Relaxed structures from a DFT study of an O vacancy in a stack of monoclinic HfO2(001) between TaC(001) electrodes

They can include metastable forms and reference structures, such as a clean host or a free molecule. Learned potentials proposed many of the starting structures, and made any amorphous part.

A periodic cell (C65Hf60O119Ta65), relaxed in r2SCAN:
309
Lattice="11.465 0 0 0.1213 11.555 0 0.0955 0.932 28.1631" pbc="T T T"
Ta 11.383 0.477 0.04
C 10.904 2.715 0.041
C 3.857 3.55 0.017
C 8.335 4.499 0.008
C 1.237 5.365 0.014
C 10.104 7.148 0.006
Ta 5.195 8.57 0.04
Ta 9.78 9.387 0.018
C 9.178 0.058 0.075
Ta 4.261 1.334 0.082
Ta 8.805 2.33 0.102
Ta 1.616 3.151 0.095
Ta 6.11 3.941 0.092
Ta 3.402 5.714 0.05
Ta 7.963 6.651 0.065
Ta 0.881 7.577 0.07
C 4.879 10.703 0.089
Ta 7.127 11.21 0.098
Ta 10.526 4.976 0.214
Ta 5.641 6.241 2.146
C 11.372 0.481 2.235
Ta 2.105 0.914 2.22
C 4.319 1.358 2.234
Ta 6.552 1.82 2.202
C 1.68 3.137 2.243
C 3.48 5.804 2.222
C 7.889 6.707 2.22
C 0.862 7.591 2.233
Ta 3.062 8.031 2.229
C 5.284 8.481 2.21
Ta 7.518 8.912 2.17
C 9.705 9.377 2.221
Ta 0.433 9.84 2.242
C 2.655 10.252 2.213
C 7.081 11.142 2.247
C 8.743 2.261 2.27
Ta 10.924 2.646 2.269
Ta 3.906 3.578 2.252
C 6.095 4.03 2.259
Ta 8.261 4.511 2.277
C 10.524 4.934 2.261
Ta 1.33 5.369 2.27
Ta 10.118 7.212 2.265
Ta 4.858 10.694 2.266
Ta 9.31 11.558 2.264
Ta 4.334 1.361 4.439
Ta 3.501 5.815 4.441
C 5.69 6.251 4.44
Ta 7.882 6.701 4.446
C 3.07 8.024 4.429
Ta 5.292 8.467 4.445
C 0.449 9.815 4.448
Ta 11.389 0.482 4.466
C 2.115 0.92 4.458
C 6.53 1.81 4.466
Ta 8.732 2.264 4.465
C 10.949 2.703 4.504
Ta 1.663 3.134 4.459
C 3.897 3.583 4.455
Ta 6.115 4.041 4.461
C 8.318 4.483 4.467
Ta 10.526 4.933 4.473
C 1.268 5.364 4.474
C 10.111 7.15 4.481
Ta 0.861 7.589 4.483
C 7.494 8.922 4.455
Ta 9.697 9.359 4.476
Ta 2.652 10.247 4.476
C 4.863 10.693 4.457
Ta 7.072 11.144 4.454
C 9.288 11.599 4.473
Ta 3.84 3.6 6.65
Ta 3.094 7.979 6.625
Ta 4.912 10.677 6.646
C 11.383 0.483 6.71
Ta 2.139 0.969 6.701
C 4.315 1.357 6.66
Ta 6.521 1.753 6.726
C 8.752 2.262 6.692
C 1.686 3.14 6.705
C 6.101 4.022 6.668
Ta 8.361 4.464 6.654
C 10.536 4.928 6.709
Ta 1.272 5.325 6.69
C 3.482 5.8 6.685
Ta 5.708 6.279 6.734
C 7.898 6.703 6.666
Ta 10.062 7.136 6.719
C 0.847 7.584 6.682
C 5.287 8.482 6.661
C 9.699 9.374 6.675
Ta 0.408 9.825 6.653
C 2.658 10.247 6.677
C 7.088 11.138 6.662
Ta 9.279 11.606 6.683
Ta 10.972 2.71 6.782
Ta 7.499 8.956 6.751
Ta 6.069 3.987 8.725
Ta 2.654 10.168 8.735
Ta 4.331 1.321 8.838
Ta 7.889 6.531 8.836
Ta 0.88 7.591 8.826
C 3.061 7.991 8.844
Ta 5.246 8.494 8.819
Ta 9.766 9.468 8.828
Ta 7.093 11.267 8.835
Ta 11.417 0.475 8.873
Ta 8.695 2.3 8.858
Ta 1.743 3.166 8.915
C 3.894 3.576 8.878
C 8.303 4.471 8.882
Ta 10.551 4.929 8.88
Ta 3.445 5.825 8.879
C 0.476 9.814 8.88
C 4.862 10.666 8.902
C 9.324 11.619 8.941
C 2.184 0.91 8.956
C 6.516 1.864 9.008
C 1.27 5.365 8.984
C 5.686 6.217 8.989
C 10.027 7.133 9.005
C 7.511 8.983 8.977
C 10.917 2.704 9.142
O 7.816 6.483 10.945
O 0.272 7.711 10.89
O 4.418 1.386 10.951
O 5.672 8.306 10.969
O 9.657 9.582 11.016
O 0.79 11.784 10.99
O 1.725 2.968 11.082
O 3.758 5.652 11.066
O 7.074 11.343 11.076
Hf 5.785 6.073 11.196
Hf 7.525 9.403 11.17
Hf 6.338 1.779 11.28
O 10.29 5.039 11.283
O 2.94 8.754 11.259
Hf 10.078 3.006 11.383
Hf 9.798 7.009 11.408
Hf 2.49 1.067 11.592
Hf 10.865 10.86 11.995
O 5.883 3.725 12.15
Hf 2.618 4.411 12.222
O 9.961 1.14 12.294
Hf 1.534 7.975 12.31
Hf 4.48 9.118 12.422
O 8.403 8.238 12.591
O 3.566 10.931 12.581
O 1.583 6.037 12.705
O 3.239 2.51 13.105
O 5.401 7.208 13.226
O 0.748 9.673 13.153
O 6.366 9.777 13.307
O 9.064 3.155 13.356
O 1.467 0.688 13.46
O 6.112 1.381 13.488
O 10.963 7.339 13.453
O 3.966 4.916 13.737
O 1.087 3.919 13.792
O 8.087 6.1 13.919
O 3.187 8.506 13.881
O 10.144 10.818 13.938
Hf 5.082 3.198 13.968
Hf 7.268 7.896 14.23
Hf 9.475 1.271 14.323
Hf 2.435 10.598 14.341
Hf 0.387 5.746 14.441
Hf 1.751 2.278 14.739
Hf 6.259 11.302 14.743
Hf 8.436 4.443 14.822
Hf 4.096 6.67 14.846
Hf 10.818 9.055 14.817
O 11.148 1.853 15.132
O 4.28 11.069 15.132
O 6.472 4.031 15.188
O 8.878 8.645 15.239
O 2.028 6.42 15.268
O 8.172 11.739 15.518
O 10.417 4.769 15.625
O 3.625 2.526 15.705
O 1.27 9.445 15.741
O 5.965 7.053 15.805
O 8.855 2.581 16.017
O 6.604 9.579 16.02
O 2.059 11.917 16.017
O 11.232 7.234 16.102
O 4.289 5.15 16.32
O 5.812 0.948 16.479
O 3.635 7.923 16.547
O 1.292 3.314 16.553
O 10.479 10.133 16.605
O 8.187 5.459 16.692
Hf 3.826 0.622 16.961
Hf 10.748 2.919 16.953
Hf 1.656 7.547 17.033
Hf 8.476 9.791 16.968
Hf 6.167 5.213 17.095
Hf 7.534 1.596 17.331
Hf 3.047 3.939 17.403
Hf 9.904 6.238 17.418
Hf 5.358 8.535 17.399
Hf 0.777 10.844 17.391
O 11.183 1.09 17.726
O 6.648 3.382 17.837
O 8.945 8.004 17.814
O 4.438 10.363 17.784
O 2.115 5.769 17.866
O 3.892 2.223 18.341
O 10.814 4.552 18.327
O 8.563 11.483 18.258
O 6.249 6.845 18.444
O 1.693 9.17 18.388
O 9.265 2.495 18.616
O 2.459 11.722 18.59
O 0.135 7.119 18.733
O 7.04 9.413 18.652
O 4.76 4.751 18.84
O 6.498 1.259 19.184
O 1.962 3.627 19.22
O 4.285 8.211 19.223
O 11.24 10.554 19.247
O 8.898 5.934 19.324
Hf 10.118 0.773 19.559
Hf 1.075 5.436 19.649
Hf 3.358 10.031 19.594
Hf 5.636 3.06 19.683
Hf 7.926 7.73 19.67
Hf 2.386 1.786 19.957
Hf 9.356 4.099 20.005
Hf 7.099 11.033 20.015
Hf 4.811 6.454 20.114
Hf 0.178 8.745 20.093
O 0.374 1.505 20.353
O 9.639 8.534 20.384
O 5.098 10.717 20.42
O 7.373 3.686 20.536
O 2.815 6.062 20.519
O 4.261 2.084 20.924
O 8.97 11.299 20.895
O 11.229 4.383 20.958
O 2.085 9.025 21.044
O 6.699 6.675 21.086
O 9.582 2.208 21.227
O 2.788 11.489 21.178
O 7.346 9.184 21.281
O 0.563 6.832 21.371
O 5.169 4.481 21.549
O 2.008 2.804 21.816
O 4.407 7.594 21.836
O 6.725 12.185 21.874
O 9.035 4.948 21.96
O 11.255 9.734 21.978
Hf 11.466 2.481 22.23
Hf 4.71 11.806 22.18
Hf 2.455 7.183 22.303
Hf 9.204 9.498 22.266
Hf 7.084 4.75 22.374
Hf 8.307 1.433 22.616
Hf 3.668 3.477 22.609
Hf 10.796 5.719 22.692
Hf 1.555 10.532 22.658
O 9.65 7.477 22.797
Hf 6.147 8.147 22.763
O 3.12 5.423 23.135
O 0.6 12.289 23.077
O 5.294 10.085 23.173
O 4.539 1.867 23.508
O 7.256 3.041 23.493
O 9.154 11.295 23.469
O 0.222 4.043 23.552
O 6.941 6.343 23.716
O 2.428 8.837 23.718
O 3.237 11.418 23.689
O 9.946 2.152 23.845
O 7.847 9.003 23.89
O 1.037 6.667 24.048
O 4.969 7.918 24.425
O 2.776 3.326 24.523
O 9.819 5.389 24.606
Hf 8.807 7.125 24.639
O 0.593 10.342 24.59
Hf 4.068 9.77 24.794
Hf 10.705 11.813 24.805
Hf 2.259 5.238 25.021
Hf 3.266 1.458 25.164
Hf 0.696 8.439 25.152
O 10.313 8.159 25.298
Hf 10.626 3.55 25.397
Hf 6.787 2.718 25.918
Hf 5.684 6.683 25.888
Hf 7.624 10.153 25.875
O 7.251 12.161 25.938
O 11.371 1.655 25.997
O 6.206 4.76 26.005
O 3.603 6.331 26.002
O 4.774 2.143 26.126
O 8.773 3.16 26.13
O 0.919 4.355 26.13
O 7.572 7.735 26.112
O 5.589 9.792 26.08
O 9.635 10.642 26.063
O 3.125 11.181 26.083
C 2.218 1.865 28.025
C 6.654 2.729 28.131
C 5.738 7.132 28.072
C 3.177 8.962 28.082
C 7.604 9.902 28.081
C 0.557 10.755 28.104
Ta 2.73 11.19 28.152
